Relaxed structures from a DFT study of interstitial H near the interface of HfO2/SiO2 on Si(110)

They can include metastable forms and reference structures, such as a clean host or a free molecule. Learned potentials proposed many of the starting structures, and made any amorphous part.

A periodic cell (H5Hf34O130Si122, charge +1), relaxed in r2SCAN:
291
Lattice="10.8885 0 0 0 11.549 0 -0.6497 0.8591 35.8661" pbc="T T T"
Si 2.418 5.86 0.174
Si 2.587 9.855 0.242
Si 6.775 3.943 0.344
Si 8.035 5.977 0.295
Si 1.195 7.914 0.316
Si 6.727 7.953 0.254
Si 7.915 10.017 0.327
Si 6.514 0.362 0.509
Si 8.124 2.03 0.497
Si 2.593 2.133 0.474
Si 1.121 3.944 0.525
Si 1.263 0.209 0.565
Si 3.944 5.956 2.081
Si 5.325 7.896 2.182
Si 3.912 9.79 2.222
Si 5.368 4.056 2.269
Si 9.349 5.973 2.284
Si 10.736 7.912 2.28
Si 9.34 9.845 2.261
Si 5.2 0.2 2.392
Si 10.783 0.158 2.447
Si 9.452 2.088 2.403
Si 3.945 2.171 2.375
Si 10.707 4.049 2.435
Si 2.602 5.979 4.111
Si 6.654 0.18 4.239
Si 8.002 2.112 4.249
Si 6.675 4.064 4.224
Si 8.021 5.989 4.218
Si 1.203 7.886 4.206
Si 6.632 7.886 4.162
Si 2.582 9.788 4.195
Si 8.006 9.802 4.207
Si 1.26 0.178 4.304
Si 2.555 2.15 4.267
Si 1.218 4.081 4.298
Si 5.291 0.195 6.147
Si 5.297 4.058 6.133
Si 3.925 5.974 6.092
Si 9.373 5.984 6.145
Si 5.29 7.887 6.096
Si 10.753 7.89 6.149
Si 3.947 9.809 6.127
Si 9.37 9.806 6.142
Si 10.733 0.188 6.16
Si 3.945 2.132 6.157
Si 9.38 2.125 6.174
Si 10.735 4.063 6.215
Si 7.998 5.982 8.049
Si 6.619 7.887 8.03
Si 1.236 11.74 8.032
Si 6.642 0.202 8.069
Si 2.583 2.128 8.076
Si 8.009 2.128 8.102
Si 1.22 4.048 8.139
Si 6.647 4.05 8.063
Si 2.589 5.961 8.066
Si 1.239 7.901 8.064
Si 2.594 9.82 8.067
Si 7.984 9.806 8.063
Si 9.42 5.997 9.916
Si 10.703 11.728 9.87
Si 3.902 2.137 10.027
Si 9.412 2.123 10.014
Si 5.318 4.028 10.01
Si 3.925 5.931 10.034
Si -0.13 7.918 9.972
Si 5.255 7.885 9.954
Si 3.92 9.827 10.036
Si 9.358 9.815 9.978
Si 5.278 11.754 9.987
Si -0.155 4.073 10.07
Si 6.859 4.022 11.818
Si 8.095 5.997 11.811
Si 6.706 7.877 11.784
Si 1.127 11.735 11.754
Si 2.372 2.171 11.854
Si 1.252 7.87 11.881
Si 8.037 9.822 11.944
Si 6.677 11.773 11.869
Si 8.118 2.06 11.985
Si 2.551 5.941 11.99
Si 2.526 9.848 11.974
Si 1.034 4.072 12.129
Si 5.375 4.097 13.543
Si 5.155 0.442 13.62
Si 3.829 2.342 13.607
Si 5.379 8.003 13.678
Si -0.126 11.713 13.705
Si 4.068 6.004 13.807
Si 9.29 6.001 13.818
Si -0.065 7.787 13.79
Si 9.497 9.689 13.84
Si 4.101 9.927 13.751
Si 9.231 1.902 14.116
Si 10.453 3.995 14.157
O 1.241 11.85 14.681
H 5.855 0.722 14.877
H 8.3 6.22 14.912
O 6.357 8.322 14.964
O 3.277 2.778 15.142
O 5.628 3.951 15.22
O 0.847 7.815 15.199
O 3.498 5.478 15.304
O 8.762 9.34 15.291
O 8.241 1.482 15.406
O 3.85 9.717 15.384
O 0.268 4.233 15.669
Si 4.097 4.032 15.846
Si 7.276 9.227 15.921
O 6.836 10.782 16.111
Si 1.244 11.542 16.253
O 0.416 10.161 16.421
Si 7.598 0.585 16.613
Si 0.921 8.63 16.581
Si 3.437 9.925 16.906
O 0.484 1.162 17.012
O 2.685 11.364 16.956
Si -0.121 4.513 17.198
O 2.412 8.692 17.217
O 4.034 3.925 17.445
O 9.417 5.409 17.358
O 7.19 8.493 17.35
O 6.508 1.407 17.521
O 8.767 11.657 17.646
O -0.056 8.016 17.69
O 1.074 5.256 18.015
O 10.406 3.188 18.053
O 4.524 9.939 18.113
Si 0.456 1.937 18.4
O 7.042 5.882 18.64
Si 8.636 5.766 18.702
O 1.916 2.317 19.019
Si 6.491 1.799 19.097
O 8.965 7.34 19.174
Hf 6.837 7.941 19.162
Si 10.467 8.01 19.237
O 7.286 3.164 19.332
Hf 3.622 3.714 19.341
Hf 9.108 11.146 19.489
O -0.129 1.023 19.648
Si 1.246 5.563 19.616
O 4.754 7.914 19.667
Si 4.202 9.491 19.655
O 4.981 2.053 19.751
O 2.833 5.603 19.869
O 7.688 9.63 19.884
O 7.24 0.619 19.977
O 0.569 6.995 20.011
O 10.356 9.448 19.978
O 8.983 4.994 20.089
O 2.703 9.795 20.129
O 0.577 4.381 20.492
O 5.003 4.771 20.495
Hf 6.979 4.552 20.705
O 5.19 10.135 20.763
O 6.672 6.713 21.01
Hf 1.59 1.473 21.069
O 2.979 2.958 21.15
Hf 4.454 6.629 21.377
O 9.018 11.297 21.542
Hf 6.893 10.757 21.586
O 3.158 12.029 21.778
Hf 10.082 4.693 21.913
Hf 4.574 2.088 21.961
O 6.37 3.052 22.044
O 3.075 7.975 22.041
O 0.702 11.199 21.994
O 9.523 7.426 22.099
Hf 2.468 10.006 22.132
Hf 9.968 9.422 22.223
O 8.044 5.013 22.539
O 7.766 9.199 22.585
O 9.451 2.897 22.669
O 5.647 11.997 22.653
O 1 2.152 22.839
O 3.364 5.579 22.786
Hf 7.696 7.121 22.8
O 0.507 5.556 23.003
O 0.918 8.787 22.953
O 5.572 7.399 23.092
Hf 10.094 0.874 23.212
Hf 1.758 6.99 23.446
O 3.722 2.888 23.716
Hf 7.58 2.963 23.706
O 3.777 10.053 23.763
O 8.202 1.036 23.874
O 9.736 10.48 23.891
O 5.941 4.72 24.426
Hf 3.976 4.824 24.5
Hf 4.827 8.482 24.582
O 6.285 10.086 24.65
Hf 5.018 11.665 24.587
Hf 1.906 2.265 24.722
O 5.991 1.953 24.775
O 8.291 6.753 24.762
O 3.293 7.119 24.846
O 0.205 1.083 24.991
O 3.195 0.787 25.31
O 2.046 4.228 25.272
O 0.645 6.763 25.375
Hf 8.271 10.435 25.432
O 7.914 3.532 25.64
Hf 7.099 5.466 26.003
O 5.813 7.096 26
O 9.768 9.196 26.028
Hf 9.769 7.307 26.131
O 8.883 11.956 26.434
O 3.846 5.383 26.646
O 4.455 9.263 26.58
Hf 6.41 2.34 26.677
O 5.453 11.854 26.665
Hf 1.696 5.62 26.791
O 1.562 2.002 26.912
Hf -0.105 12.026 26.985
O 7.378 9.735 27.116
O 8.527 6.124 27.335
O 1.71 10.796 27.316
Hf 3.196 0.746 27.42
O 4.458 2.452 27.413
O 6.17 4.261 27.374
Hf 4.394 7.333 27.439
O 0.081 4.649 27.573
O 2.386 7.499 27.586
Hf 5.697 10.151 27.888
O -0.184 7.401 28.012
H 8.623 1.937 28.183
Hf 1.085 9.008 28.242
O 10.267 1.823 28.336
O 7.616 1.885 28.349
Hf 4.364 4.215 28.427
O 2.398 4.452 28.446
O -0.484 10.464 28.478
Hf 0.946 3.022 28.728
O 5.282 8.489 28.92
Hf 9.717 5.687 28.993
O 4.844 6.079 29.029
O 4.226 11.378 28.974
O 2.494 1.731 29.303
O 8.134 11.331 29.693
O 8.21 4.613 29.763
Si 7.513 1.244 29.907
Si 9.595 10.65 29.873
O 1.744 8.972 30.034
O 0.148 4.375 30.125
O 4.584 3.342 30.322
O 6.032 1.101 30.429
O 9.295 9.203 30.415
Hf 4.049 1.159 30.512
Hf 5.333 7.243 30.64
O 9.691 6.745 30.66
O 8.427 2.223 30.762
O -0.361 11.528 30.849
O 7.202 7.629 30.975
Si 8.166 3.79 31.147
Si 8.766 7.926 31.232
O 3.993 8.449 31.371
Si 2.394 8.524 31.471
O 0.409 2.371 31.587
Si 0.045 3.956 31.714
Si 5.146 4.059 31.727
O 4.832 5.619 31.718
O 6.747 3.878 31.892
O 1.812 7.072 31.881
Si -0.157 0.934 32.13
O 3.411 11.757 32.099
O 9.391 4.165 32.16
O 1.137 4.693 32.636
O 1.971 9.571 32.613
O 4.398 3.097 32.812
O 8.921 8.313 32.789
O 9.341 1.069 32.929
Si 2.355 11.055 33.126
O 0.986 11.904 33.087
Si 1.311 6.233 33.164
O -0.168 6.652 33.616
Si 9.585 7.676 34.1
Si 8.993 1.122 34.506
Si 4.355 3.051 34.45
O 2.293 6.441 34.45
O 2.804 10.927 34.683
O 8.174 2.471 34.897
O 2.813 3.062 34.923
O 5.128 4.402 34.932
O 8.469 6.846 34.916
H 5.172 8.779 34.93
O 8.193 11.307 34.878
O 5.046 1.679 34.981
O -0.613 8.842 34.983
O -0.477 1.218 35.227
H -0.464 4.629 35.242

A periodic cell (H5Hf34O130Si122, charge +1), relaxed in r2SCAN:
291
Lattice="10.8885 0 0 0 11.549 0 -0.6497 0.8591 35.8661" pbc="T T T"
Si 2.394 5.87 0.159
Si 6.701 7.982 0.244
Si 6.746 3.967 0.332
Si 8.005 6.004 0.277
Si 1.172 7.923 0.317
Si 2.539 9.876 0.254
Si 7.899 10.043 0.306
Si 1.216 0.236 0.546
Si 6.491 0.381 0.502
Si 2.569 2.146 0.459
Si 8.093 2.058 0.491
Si 1.098 3.957 0.519
Si 3.921 5.973 2.068
Si 5.3 7.918 2.173
Si 3.883 9.811 2.222
Si 9.319 9.862 2.245
Si 5.344 4.075 2.259
Si 9.326 5.988 2.268
Si 10.713 7.925 2.277
Si 5.18 0.216 2.386
Si 10.755 0.179 2.438
Si 9.426 2.108 2.396
Si 3.923 2.186 2.361
Si 10.686 4.065 2.43
Si 2.585 5.994 4.104
Si 6.635 0.195 4.233
Si 7.981 2.128 4.246
Si 6.654 4.079 4.216
Si 8.001 6.004 4.207
Si 1.183 7.901 4.202
Si 6.612 7.902 4.154
Si 2.562 9.804 4.196
Si 7.989 9.817 4.196
Si 1.239 0.194 4.294
Si 2.538 2.165 4.258
Si 1.2 4.096 4.293
Si 5.277 0.208 6.144
Si 5.282 4.071 6.129
Si 3.91 5.987 6.087
Si 9.357 5.996 6.137
Si 5.277 7.9 6.093
Si 10.738 7.902 6.148
Si 3.931 9.822 6.126
Si 9.355 9.819 6.134
Si 10.719 0.201 6.155
Si 3.93 2.144 6.15
Si 9.365 2.138 6.17
Si 10.721 4.076 6.212
Si 1.224 0.202 8.028
Si 7.989 5.993 8.046
Si 6.608 7.897 8.028
Si 6.631 0.213 8.065
Si 2.572 2.139 8.073
Si 8 2.139 8.102
Si 1.209 4.059 8.137
Si 6.637 4.061 8.058
Si 2.579 5.972 8.065
Si 1.227 7.911 8.063
Si 2.584 9.831 8.068
Si 7.974 9.817 8.06
Si 9.413 6.005 9.915
Si 10.697 11.737 9.87
Si 3.895 2.146 10.024
Si 9.405 2.132 10.015
Si 5.312 4.036 10.008
Si 3.918 5.939 10.033
Si -0.137 7.927 9.974
Si 5.25 7.893 9.957
Si 3.914 9.835 10.036
Si 9.351 9.824 9.975
Si 5.272 11.762 9.986
Si -0.162 4.081 10.072
Si 6.857 4.028 11.816
Si 8.093 6.003 11.814
Si 6.703 7.883 11.79
Si 1.125 11.74 11.754
Si 2.37 2.177 11.855
Si 1.247 7.878 11.884
Si 8.035 9.829 11.945
Si 6.675 11.779 11.867
Si 8.118 2.066 11.991
Si 2.547 5.949 11.991
Si 2.526 9.854 11.978
Si 1.031 4.078 12.132
Si 5.372 4.103 13.539
Si 5.159 0.447 13.622
Si 3.83 2.346 13.608
Si 5.381 8.01 13.69
Si -0.119 11.712 13.71
Si 4.066 6.011 13.809
Si 9.289 6.003 13.822
Si -0.066 7.789 13.797
Si 9.497 9.692 13.844
Si 4.104 9.933 13.757
Si 9.239 1.901 14.124
Si 10.456 3.999 14.166
O 1.25 11.839 14.686
H 5.87 0.721 14.876
H 8.299 6.223 14.916
O 6.354 8.326 14.982
O 3.28 2.782 15.143
O 5.631 3.957 15.215
O 0.847 7.812 15.206
O 3.499 5.482 15.305
O 8.76 9.345 15.293
O 8.26 1.472 15.418
O 3.857 9.728 15.39
O 0.275 4.236 15.678
Si 4.102 4.036 15.846
Si 7.28 9.229 15.937
O 6.842 10.785 16.131
Si 1.252 11.535 16.259
O 0.424 10.154 16.431
Si 7.62 0.58 16.63
Si 0.932 8.624 16.589
Si 3.449 9.923 16.915
O 0.493 1.16 17.012
O 2.69 11.359 16.97
Si -0.105 4.508 17.211
O 2.428 8.686 17.216
O 4.049 3.93 17.444
O 9.434 5.404 17.379
O 7.211 8.493 17.367
O 6.543 1.417 17.538
O -0.035 8.009 17.707
O 8.785 11.639 17.661
O 1.091 5.247 18.031
O 10.423 3.181 18.063
O 4.541 9.933 18.119
Si 0.474 1.93 18.403
Si 8.665 5.756 18.731
O 7.071 5.872 18.672
O 1.938 2.31 19.015
Si 6.528 1.795 19.117
O 8.994 7.332 19.196
Hf 6.868 7.932 19.18
Hf 3.65 3.719 19.344
Si 10.496 8.004 19.257
O 7.334 3.15 19.374
Hf 9.129 11.131 19.508
Si 1.268 5.552 19.633
O -0.106 1.013 19.651
O 4.785 7.901 19.669
Si 4.233 9.478 19.663
O 5.015 2.059 19.756
O 2.857 5.594 19.877
O 7.717 9.612 19.921
O 7.26 0.601 19.991
O 0.596 6.987 20.028
O 10.386 9.442 19.998
O 9.016 4.987 20.117
O 2.731 9.781 20.13
O 0.601 4.373 20.515
O 5.036 4.766 20.507
Hf 7.013 4.546 20.738
O 5.219 10.112 20.779
O 6.704 6.719 21.041
Hf 1.62 1.467 21.062
O 3.001 2.957 21.144
Hf 4.494 6.626 21.397
Hf 6.917 10.749 21.618
O 9.041 11.284 21.557
O 3.184 12.025 21.784
Hf 4.605 2.096 21.95
Hf 10.108 4.66 21.946
O 3.106 7.959 22.041
O 0.731 11.203 22
O 6.397 3.061 22.09
O 9.546 7.435 22.133
Hf 2.488 9.996 22.13
Hf 9.993 9.426 22.253
O 8.077 5.017 22.553
O 5.663 12.01 22.635
O 9.449 2.872 22.711
O 7.802 9.208 22.654
O 1.017 2.17 22.819
O 3.412 5.565 22.793
Hf 7.73 7.107 22.833
O 0.952 8.775 22.947
O 0.525 5.549 23.03
O 5.607 7.371 23.14
Hf 10.147 0.874 23.221
Hf 1.797 6.979 23.452
O 3.78 2.877 23.719
Hf 7.59 2.898 23.768
O 3.771 10.015 23.767
O 8.234 0.955 23.891
O 9.825 10.499 23.921
O 5.999 4.65 24.515
Hf 4.03 4.81 24.508
Hf 4.866 8.493 24.619
O 6.263 10.131 24.635
Hf 4.941 11.682 24.559
Hf 1.904 2.307 24.715
O 6.072 1.85 24.829
O 8.34 6.641 24.789
O 3.326 7.091 24.872
O 0.183 1.177 25.014
O 3.105 0.787 25.25
O 2.115 4.29 25.253
O 0.698 6.841 25.382
Hf 8.253 10.56 25.378
O 7.959 3.494 25.687
Hf 7.142 5.43 26.049
O 5.899 7.092 26.029
O 9.618 9.168 25.976
Hf 9.788 7.309 26.11
O 8.865 12.05 26.474
O 4.507 9.236 26.596
O 5.203 11.808 26.627
O 3.971 5.395 26.657
Hf 6.478 2.29 26.761
Hf 1.821 5.7 26.755
O 1.605 2.101 26.877
Hf -0.129 12.116 27.041
O 7.351 9.916 27.085
O 4.454 2.599 27.186
Hf 3.247 0.835 27.402
O 8.587 6.123 27.388
O 1.742 10.879 27.367
O 0.182 4.749 27.53
Hf 4.481 7.359 27.47
O 6.394 4.219 27.608
O 2.453 7.556 27.611
Hf 5.7 10.247 27.922
O -0.149 7.472 28.028
Hf 1.154 9.092 28.251
Hf 4.401 4.199 28.427
O 6.804 1.428 28.497
O -0.453 1.831 28.457
O 2.469 4.606 28.479
O -0.497 10.486 28.456
Hf 1.051 3.081 28.672
Hf 9.892 5.806 28.938
H 7.499 4.408 28.969
O 4.955 6.073 29.034
O 5.314 8.539 28.951
O 4.256 11.466 29.021
O 2.636 1.893 29.257
O 8.159 4.622 29.683
O 8.065 11.217 29.793
Si 9.564 10.619 29.858
Si 7.29 1.07 29.986
O 0.161 4.388 30.084
O 1.759 9.026 30.055
O 4.706 3.313 30.308
O 9.371 9.119 30.332
Hf 4.089 1.16 30.602
O 8.29 2.2 30.558
Hf 5.338 7.266 30.648
O 9.651 6.671 30.689
O 6.013 0.895 30.942
O -0.413 11.496 30.859
O 7.208 7.631 30.99
Si 8.123 3.696 31.104
Si 8.777 7.918 31.219
O 3.973 8.436 31.4
Si 2.376 8.528 31.491
O 0.409 2.351 31.574
Si 0.047 3.933 31.657
Si 5.153 4.067 31.726
O 4.822 5.619 31.708
O 6.761 3.913 31.894
O 1.762 7.074 31.858
O 9.366 4.116 32.032
Si -0.207 0.929 32.113
O 3.284 11.774 32.111
O 1.086 4.694 32.615
O 1.937 9.543 32.655
O 4.385 3.105 32.796
O 8.95 8.36 32.759
O 9.283 1.155 32.89
Si 1.267 6.234 33.147
Si 2.27 11.048 33.147
O 0.876 11.858 33.114
O -0.21 6.648 33.613
Si 9.563 7.7 34.086
Si 4.331 3.064 34.44
O 2.255 6.444 34.429
Si 8.952 1.169 34.477
O 2.75 10.948 34.696
O 8.128 2.513 34.879
O 2.786 3.079 34.904
O 5.105 4.417 34.915
O 8.417 6.887 34.877
H 5.145 8.804 34.92
O 8.167 11.344 34.851
O 5.018 1.695 34.977
O -0.634 8.853 34.983
O -0.522 1.268 35.207
H -0.492 4.642 35.241

A periodic cell (H5Hf34O130Si122, charge +1), relaxed in r2SCAN:
291
Lattice="10.8885 0 0 0 11.549 0 -0.6497 0.8591 35.8661" pbc="T T T"
Si 2.405 5.859 0.168
Si 6.707 7.974 0.244
Si 6.755 3.961 0.319
Si 8.017 5.999 0.259
Si 1.185 7.915 0.319
Si 2.544 9.871 0.257
Si 7.905 10.033 0.323
Si 2.586 2.139 0.444
Si 1.224 0.235 0.537
Si 6.497 0.371 0.506
Si 8.095 2.05 0.5
Si 1.107 3.946 0.519
Si 3.928 5.966 2.074
Si 5.305 7.911 2.171
Si 3.888 9.805 2.222
Si 5.353 4.07 2.25
Si 9.333 5.979 2.256
Si 10.72 7.916 2.275
Si 9.326 9.853 2.254
Si 5.182 0.21 2.386
Si 10.759 0.174 2.43
Si 9.429 2.102 2.401
Si 3.929 2.183 2.354
Si 10.693 4.056 2.427
Si 2.588 5.989 4.105
Si 6.638 0.19 4.232
Si 7.983 2.123 4.247
Si 6.657 4.074 4.21
Si 8.006 5.998 4.197
Si 1.187 7.894 4.201
Si 6.616 7.896 4.151
Si 2.564 9.798 4.193
Si 7.992 9.811 4.2
Si 1.243 0.19 4.286
Si 2.541 2.161 4.251
Si 1.204 4.091 4.292
Si 5.277 0.203 6.142
Si 10.721 0.198 6.148
Si 3.931 2.141 6.145
Si 5.284 4.067 6.123
Si 3.912 5.983 6.087
Si 9.357 5.992 6.131
Si 5.278 7.895 6.089
Si 10.739 7.898 6.144
Si 3.933 9.818 6.122
Si 9.358 9.815 6.135
Si 9.366 2.134 6.169
Si 10.722 4.072 6.209
Si 1.224 0.199 8.023
Si 7.987 5.989 8.039
Si 6.608 7.895 8.024
Si 6.63 0.21 8.063
Si 2.572 2.136 8.067
Si 7.998 2.136 8.099
Si 1.208 4.056 8.133
Si 6.636 4.058 8.054
Si 2.578 5.969 8.062
Si 1.227 7.908 8.059
Si 2.583 9.828 8.064
Si 7.973 9.815 8.058
Si 9.41 6.003 9.909
Si 10.695 11.735 9.864
Si 3.892 2.144 10.02
Si 9.402 2.13 10.011
Si 5.309 4.034 10.003
Si 3.916 5.938 10.03
Si -0.14 7.924 9.968
Si 5.247 7.892 9.951
Si 3.911 9.834 10.032
Si 9.349 9.822 9.973
Si 5.269 11.761 9.983
Si -0.164 4.079 10.067
Si 1.121 11.741 11.749
Si 6.852 4.027 11.812
Si 8.088 6.002 11.807
Si 6.7 7.882 11.783
Si 2.366 2.177 11.851
Si 1.242 7.876 11.878
Si 8.03 9.829 11.941
Si 6.669 11.778 11.865
Si 8.112 2.065 11.984
Si 2.544 5.948 11.988
Si 2.519 9.853 11.971
Si 1.027 4.078 12.127
Si 5.368 4.102 13.538
Si 5.15 0.445 13.619
Si 3.825 2.346 13.605
Si 5.375 8.009 13.68
Si 4.094 9.93 13.749
Si -0.128 11.716 13.704
Si 4.062 6.011 13.806
Si 9.283 6.004 13.816
Si -0.073 7.791 13.789
Si 9.491 9.695 13.839
Si 9.229 1.905 14.117
Si 10.449 4 14.16
O 1.24 11.849 14.68
H 5.855 0.716 14.876
H 8.293 6.224 14.909
O 6.35 8.331 14.97
O 3.275 2.783 15.141
O 5.626 3.957 15.214
O 0.841 7.815 15.197
O 3.495 5.483 15.303
O 8.755 9.349 15.29
O 8.243 1.479 15.407
O 3.845 9.718 15.382
O 0.266 4.237 15.672
Si 4.096 4.037 15.844
Si 7.273 9.231 15.928
O 6.833 10.786 16.128
Si 1.245 11.54 16.252
O 0.416 10.16 16.42
Si 7.603 0.589 16.62
Si 0.919 8.629 16.579
Si 3.437 9.921 16.906
O 0.488 1.161 17.012
O 2.685 11.36 16.958
Si -0.114 4.512 17.204
O 2.412 8.688 17.213
O 4.039 3.931 17.443
O 9.424 5.405 17.374
O 7.197 8.49 17.355
O 6.52 1.422 17.528
O -0.056 8.015 17.69
O 8.772 11.659 17.652
O 1.083 5.252 18.022
O 10.416 3.185 18.058
O 4.527 9.929 18.111
Si 0.465 1.933 18.402
Si 8.649 5.757 18.723
O 7.056 5.873 18.659
O 1.927 2.313 19.018
Si 6.504 1.801 19.107
O 8.977 7.334 19.187
Hf 6.85 7.933 19.167
Si 10.477 8.009 19.241
Hf 3.635 3.722 19.342
O 7.309 3.158 19.361
Hf 9.109 11.145 19.496
Si 1.256 5.562 19.624
O -0.12 1.02 19.65
O 4.768 7.903 19.666
Si 4.21 9.477 19.654
O 4.993 2.062 19.755
O 2.845 5.6 19.875
O 7.695 9.623 19.895
O 7.239 0.607 19.978
O 0.585 6.999 20.011
O 10.364 9.45 19.979
O 8.999 4.988 20.111
O 2.709 9.788 20.122
O 0.587 4.383 20.505
O 5.018 4.762 20.511
Hf 6.998 4.548 20.733
O 5.19 10.119 20.771
O 6.685 6.711 21.028
Hf 1.608 1.478 21.064
O 2.985 2.966 21.149
Hf 4.476 6.627 21.395
O 9.019 11.302 21.549
Hf 6.889 10.75 21.595
O 3.17 12.035 21.785
Hf 10.095 4.661 21.938
Hf 4.59 2.109 21.957
O 3.087 7.965 22.029
O 0.716 11.211 21.99
O 6.388 3.058 22.078
O 9.534 7.433 22.1
Hf 2.476 10.001 22.124
Hf 9.974 9.419 22.218
O 8.071 5.016 22.556
O 7.781 9.204 22.603
O 5.653 12.016 22.631
O 9.435 2.858 22.686
O 1.004 2.174 22.834
O 3.393 5.574 22.803
Hf 7.717 7.121 22.815
O 0.933 8.784 22.93
O 0.511 5.548 23.023
O 5.591 7.396 23.119
Hf 10.13 0.862 23.201
Hf 1.779 6.988 23.439
O 3.743 2.889 23.727
Hf 7.582 2.91 23.755
O 3.763 10.03 23.765
O 8.246 0.968 23.947
O 9.782 10.479 23.886
O 5.976 4.683 24.47
Hf 4.01 4.833 24.529
Hf 4.863 8.499 24.613
O 6.27 10.144 24.626
Hf 4.939 11.681 24.561
Hf 1.898 2.309 24.715
O 6.042 1.875 24.802
O 8.333 6.745 24.768
O 3.307 7.121 24.853
O 0.218 1.079 24.996
O 3.105 0.802 25.279
O 2.083 4.274 25.296
O 0.672 6.843 25.371
Hf 8.269 10.588 25.38
O 7.953 3.518 25.659
Hf 7.158 5.459 26.014
O 5.869 7.097 26.006
O 9.711 9.271 26.022
Hf 9.784 7.385 26.125
O 8.911 12.053 26.509
O 4.514 9.257 26.601
O 5.221 11.824 26.631
Hf 6.418 2.34 26.733
O 3.901 5.433 26.66
Hf 1.767 5.742 26.771
O 1.505 2.04 26.934
Hf -0.08 12.051 26.99
O 7.367 9.895 27.056
O 4.377 2.59 27.199
O 8.585 6.163 27.339
Hf 3.25 0.81 27.422
O 6.256 4.268 27.427
O 1.729 10.851 27.355
Hf 4.477 7.374 27.468
O 0.18 4.716 27.564
O 2.455 7.58 27.614
Hf 5.729 10.24 27.92
O -0.131 7.45 27.996
Hf 1.121 9.053 28.28
Hf 4.44 4.223 28.42
O 6.801 1.528 28.481
O -0.511 1.867 28.497
O 2.483 4.622 28.509
O -0.496 10.511 28.466
Hf 1.142 3.156 28.698
O 5.373 8.534 28.94
Hf 9.785 5.697 28.971
O 4.939 6.089 29.028
O 4.28 11.465 29.028
H 9.603 1.929 29.088
O 2.621 1.861 29.277
O 8.274 4.608 29.693
O 8.019 11.233 29.7
Si 9.513 10.615 29.834
Si 7.279 1.105 29.956
O 0.187 4.308 30.128
O 1.748 8.987 30.082
O 4.687 3.302 30.288
O 9.308 9.123 30.294
O 8.395 2.167 30.473
Hf 4.092 1.16 30.618
Hf 5.391 7.233 30.643
O 9.766 6.704 30.67
O -0.489 11.515 30.834
O 6.03 0.934 30.94
Si 8.193 3.711 31.025
O 7.264 7.56 31
Si 8.825 7.891 31.207
O 4.006 8.396 31.366
Si 2.411 8.474 31.494
O 0.445 2.29 31.646
Si 0.064 3.872 31.713
Si 5.216 4.021 31.701
O 4.915 5.582 31.702
O 6.809 3.791 31.83
O 1.815 7.016 31.869
Si -0.229 0.88 32.133
O 9.389 4.03 32.084
O 3.264 11.764 32.11
O 1.109 4.653 32.651
O 9.011 8.362 32.737
O 2.011 9.477 32.681
O 4.423 3.074 32.777
O 9.259 1.117 32.897
Si 2.273 11.001 33.147
O 0.832 11.724 33.097
Si 1.293 6.199 33.161
O -0.182 6.633 33.617
Si 9.591 7.693 34.075
Si 4.353 3.045 34.423
O 2.276 6.421 34.446
Si 8.956 1.158 34.488
O 2.753 10.949 34.698
O 8.136 2.499 34.895
O 2.806 3.063 34.889
O 5.122 4.4 34.899
O 8.424 6.896 34.854
H 5.152 8.806 34.919
O 8.187 11.331 34.88
O 5.035 1.678 34.972
O -0.614 8.842 34.98
O -0.497 1.273 35.182
H -0.486 4.638 35.242
